Relaxed structures: P4/nmm TaMoN(001) on F-43m BeS(100)

5 cells of TaMoN(001) on 4 of BeS(100), with [2-10] along [01-1]; the film is strained by +0.2% and +0.2% in the plane and +0.1% along its normal. The learned potential PET-MAD placed the film on the substrate, for up to three pairs of terminations. DFT then relaxed up to 6 Å on each side of the interface, with the rest of the substrate held and the rest of the film rigid, and the same atoms of each slab alone.

The interface (32 Be, 20 Mo, 20 N, 32 S and 20 Ta atoms), relaxed in r2SCAN+rVV10:
124
Lattice="0 6.8798 0 -6.8798 0 0 0 0 48" pbc="T T F"
Be 0 0.002 7.37
Be -3.439 3.442 7.37
S -3.439 1.583 7.535
S -0.003 1.859 7.534
S 0 5.022 7.535
S -3.442 5.299 7.534
Be -5.161 1.719 8.786
Be -1.719 1.717 8.788
Be -5.159 5.156 8.788
Be -1.721 5.159 8.786
S -5.154 3.439 10.012
S -1.726 3.438 10.011
S -5.165 6.878 10.011
S -1.714 6.878 10.012
Be -3.439 0 11.221
Be 0 0 11.229
Be -3.44 3.44 11.229
Be 0 3.44 11.221
S -3.44 1.72 12.424
S 0 1.72 12.424
S -3.44 5.16 12.424
S 0 5.16 12.424
Be -5.16 1.72 13.64
Be -1.72 1.72 13.64
Be -5.16 5.16 13.64
Be -1.72 5.16 13.64
S -5.16 0 14.857
S -1.72 0 14.857
S -5.16 3.44 14.857
S -1.72 3.44 14.857
Be -3.44 0 16.073
Be 0 0 16.073
Be -3.44 3.44 16.073
Be 0 3.44 16.073
S -3.44 1.72 17.289
S 0 1.72 17.289
S -3.44 5.16 17.289
S 0 5.16 17.289
Be -5.16 1.72 18.505
Be -1.72 1.72 18.505
Be -5.16 5.16 18.505
Be -1.72 5.16 18.505
S -5.16 0 19.721
S -1.72 0 19.721
S -5.16 3.44 19.721
S -1.72 3.44 19.721
Be -6.871 3.441 20.929
Be -3.433 3.454 20.937
Be -3.447 6.855 20.944
Be -0.006 6.87 20.928
S -6.844 1.715 22.126
S -3.416 1.718 22.102
S -0.026 5.154 22.148
S -3.468 5.145 22.226
Be -1.691 1.569 23.301
Be -5.104 1.861 23.347
Be -1.724 4.999 23.422
Be -5.241 5.262 23.438
S -4.958 0.272 24.636
S -1.931 3.129 24.638
S -5.394 3.58 24.628
S -1.404 6.71 24.569
Be -3.095 0.419 25.412
Be -0.137 2.563 25.356
N -0.101 1.942 26.91
N -2.909 0.553 27.026
N -1.48 4.699 27.143
N -4.215 3.281 27.203
N -5.624 6.019 27.167
Ta -0.824 6.696 27.338
Ta -4.969 1.18 27.393
Ta -2.183 2.706 27.356
Ta -6.22 4.02 27.415
Ta -3.572 5.317 27.487
Mo -2.858 0.558 29.21
Mo -0.124 1.924 29.173
Mo -4.242 3.285 29.305
Mo -1.481 4.677 29.272
Mo -5.63 6.064 29.287
Mo -4.932 1.241 30.769
Mo -2.17 2.604 30.766
Mo -6.317 3.983 30.775
Mo -3.55 5.374 30.776
Mo -0.804 6.755 30.766
Ta -2.869 0.549 32.618
Ta -0.117 1.925 32.618
Ta -4.245 3.301 32.618
Ta -1.493 4.677 32.618
Ta -5.621 6.053 32.618
N -4.933 1.237 32.954
N -2.181 2.613 32.954
N -6.309 3.989 32.954
N -3.557 5.365 32.954
N -0.805 6.741 32.954
N -2.87 0.549 34.876
N -0.118 1.925 34.876
N -4.246 3.301 34.876
N -1.494 4.677 34.876
N -5.622 6.052 34.876
Ta -4.933 1.236 35.212
Ta -2.181 2.612 35.212
Ta -6.309 3.988 35.212
Ta -3.558 5.364 35.212
Ta -0.806 6.74 35.212
Mo -2.876 0.543 37.047
Mo -0.124 1.919 37.047
Mo -4.252 3.295 37.047
Mo -1.5 4.671 37.047
Mo -5.628 6.047 37.047
Mo -4.938 1.232 38.531
Mo -2.187 2.608 38.531
Mo -6.314 3.984 38.531
Mo -3.562 5.359 38.531
Mo -0.811 6.736 38.531
Ta -2.871 0.545 40.359
Ta -0.119 1.921 40.359
Ta -4.247 3.297 40.359
Ta -1.495 4.673 40.359
Ta -5.623 6.049 40.359
N -4.936 1.231 40.722
N -2.184 2.607 40.722
N -6.311 3.983 40.722
N -3.56 5.359 40.722
N -0.808 6.735 40.722

The strained slab of P4/nmm TaMoN(001) alone (20 Mo, 20 N and 20 Ta atoms), relaxed in r2SCAN+rVV10:
60
Lattice="0 6.8798 0 -6.8798 0 0 0 0 26.88" pbc="T T F"
N -2.855 0.521 6.588
N -0.103 1.897 6.588
N -4.231 3.273 6.588
N -1.479 4.648 6.588
N -5.607 6.024 6.588
Ta -4.919 1.209 6.974
Ta -2.167 2.585 6.974
Ta -6.295 3.961 6.974
Ta -3.543 5.336 6.974
Ta -0.791 6.712 6.974
Mo -2.855 0.521 8.784
Mo -0.103 1.897 8.784
Mo -4.231 3.273 8.784
Mo -1.479 4.648 8.784
Mo -5.607 6.024 8.784
Mo -4.919 1.209 10.3
Mo -2.167 2.585 10.3
Mo -6.295 3.961 10.3
Mo -3.543 5.337 10.3
Mo -0.791 6.712 10.3
Ta -2.855 0.521 12.144
Ta -0.103 1.897 12.144
Ta -4.231 3.272 12.144
Ta -1.479 4.648 12.144
Ta -5.607 6.024 12.144
N -4.92 1.208 12.48
N -2.168 2.584 12.48
N -6.296 3.96 12.48
N -3.544 5.336 12.48
N -0.792 6.712 12.48
N -2.856 0.52 14.402
N -0.105 1.896 14.402
N -4.232 3.272 14.402
N -1.48 4.648 14.402
N -5.608 6.024 14.402
Ta -4.92 1.208 14.738
Ta -2.168 2.584 14.738
Ta -6.296 3.96 14.738
Ta -3.544 5.336 14.738
Ta -0.792 6.712 14.738
Mo -2.863 0.514 16.573
Mo -0.111 1.89 16.573
Mo -4.239 3.266 16.573
Mo -1.487 4.642 16.573
Mo -5.615 6.018 16.573
Mo -4.925 1.203 18.057
Mo -2.173 2.579 18.057
Mo -6.301 3.955 18.057
Mo -3.549 5.331 18.057
Mo -0.797 6.707 18.057
Ta -2.858 0.516 19.886
Ta -0.106 1.892 19.886
Ta -4.233 3.268 19.886
Ta -1.482 4.644 19.886
Ta -5.609 6.02 19.886
N -4.922 1.202 20.248
N -2.17 2.578 20.248
N -6.298 3.954 20.248
N -3.546 5.33 20.248
N -0.794 6.706 20.248

The interface (32 Be, 20 Mo, 20 N, 32 S and 20 Ta atoms), relaxed in r2SCAN+rVV10:
124
Lattice="0 6.8798 0 -6.8798 0 0 0 0 50.4" pbc="T T F"
S -3.443 1.724 7.37
S -0.003 5.164 7.37
Be -4.734 1.718 8.794
Be -2.154 1.718 8.795
Be -5.594 5.158 8.795
Be -1.294 5.158 8.794
S -5.16 3.438 9.886
S -1.725 3.438 9.888
S -5.164 6.878 9.888
S -1.72 6.878 9.886
Be -0.003 0.022 11.113
Be -0.002 3.415 11.109
Be -3.442 3.462 11.113
Be -3.442 6.855 11.109
S -3.44 1.717 12.306
S 0 1.721 12.329
S -3.44 5.16 12.329
S 0 5.157 12.306
Be -5.16 1.72 13.526
Be -1.72 1.72 13.526
Be -5.16 5.16 13.526
Be -1.72 5.16 13.526
S -5.16 0 14.742
S -1.72 0 14.742
S -5.16 3.44 14.742
S -1.72 3.44 14.742
Be -3.44 0 15.958
Be 0 0 15.958
Be -3.44 3.44 15.958
Be 0 3.44 15.958
S -3.44 1.72 17.174
S 0 1.72 17.174
S -3.44 5.16 17.174
S 0 5.16 17.174
Be -5.16 1.72 18.391
Be -1.72 1.72 18.391
Be -5.16 5.16 18.391
Be -1.72 5.16 18.391
S -5.16 0 19.607
S -1.72 0 19.607
S -5.16 3.44 19.607
S -1.72 3.44 19.607
Be -3.44 0 20.823
Be 0 0 20.823
Be -3.44 3.44 20.823
Be 0 3.44 20.823
S -6.856 1.711 22.05
S -3.458 1.714 22.033
S -6.86 5.166 22.033
S -3.461 5.169 22.049
Be -1.731 1.704 23.204
Be -1.707 5.174 23.204
Be -5.14 1.705 23.309
Be -5.177 5.172 23.307
S -1.718 3.439 24.363
S -1.718 6.879 24.439
S -5.159 3.439 24.54
S -5.159 6.878 24.608
Be -0.075 3.088 25.524
Be -3.362 3.791 25.523
Be -0.076 0.449 25.597
Be -3.361 6.429 25.596
S -0.347 1.825 26.982
S -3.089 5.054 26.981
N -1.708 0.005 29.42
N -3.101 2.746 29.397
N -0.315 4.145 29.396
N -5.802 1.365 29.495
N -4.494 5.526 29.497
Ta -0.997 2.066 29.656
Ta -2.419 4.824 29.657
Ta -3.76 0.701 29.778
Ta -5.148 3.446 29.76
Ta -6.536 6.19 29.778
Mo -1.708 0.005 31.585
Mo -5.84 1.387 31.619
Mo -3.071 2.763 31.576
Mo -0.346 4.128 31.575
Mo -4.456 5.504 31.62
Mo -3.766 0.695 33.094
Mo -1.025 2.072 33.093
Mo -5.149 3.445 33.092
Mo -2.392 4.817 33.093
Mo -6.531 6.194 33.094
Ta -1.707 0.007 34.938
Ta -5.835 1.383 34.938
Ta -3.083 2.759 34.938
Ta -0.331 4.135 34.938
Ta -4.459 5.511 34.938
N -3.771 0.695 35.274
N -1.019 2.071 35.274
N -5.147 3.447 35.274
N -2.396 4.823 35.274
N -6.523 6.199 35.274
N -1.708 0.007 37.196
N -5.836 1.383 37.196
N -3.084 2.759 37.196
N -0.332 4.135 37.196
N -4.46 5.51 37.196
Ta -3.772 0.695 37.532
Ta -1.02 2.07 37.532
Ta -5.148 3.446 37.532
Ta -2.396 4.822 37.532
Ta -6.524 6.198 37.532
Mo -1.714 0.001 39.367
Mo -5.842 1.377 39.367
Mo -3.09 2.753 39.367
Mo -0.338 4.129 39.367
Mo -4.466 5.505 39.367
Mo -3.777 0.69 40.851
Mo -1.025 2.066 40.851
Mo -5.153 3.442 40.851
Mo -2.401 4.817 40.851
Mo -6.529 6.194 40.851
Ta -1.709 0.003 42.68
Ta -5.837 1.379 42.68
Ta -3.085 2.755 42.68
Ta -0.333 4.131 42.68
Ta -4.461 5.506 42.68
N -3.774 0.689 43.043
N -1.022 2.065 43.043
N -5.15 3.441 43.043
N -2.398 4.817 43.043
N -6.526 6.193 43.043
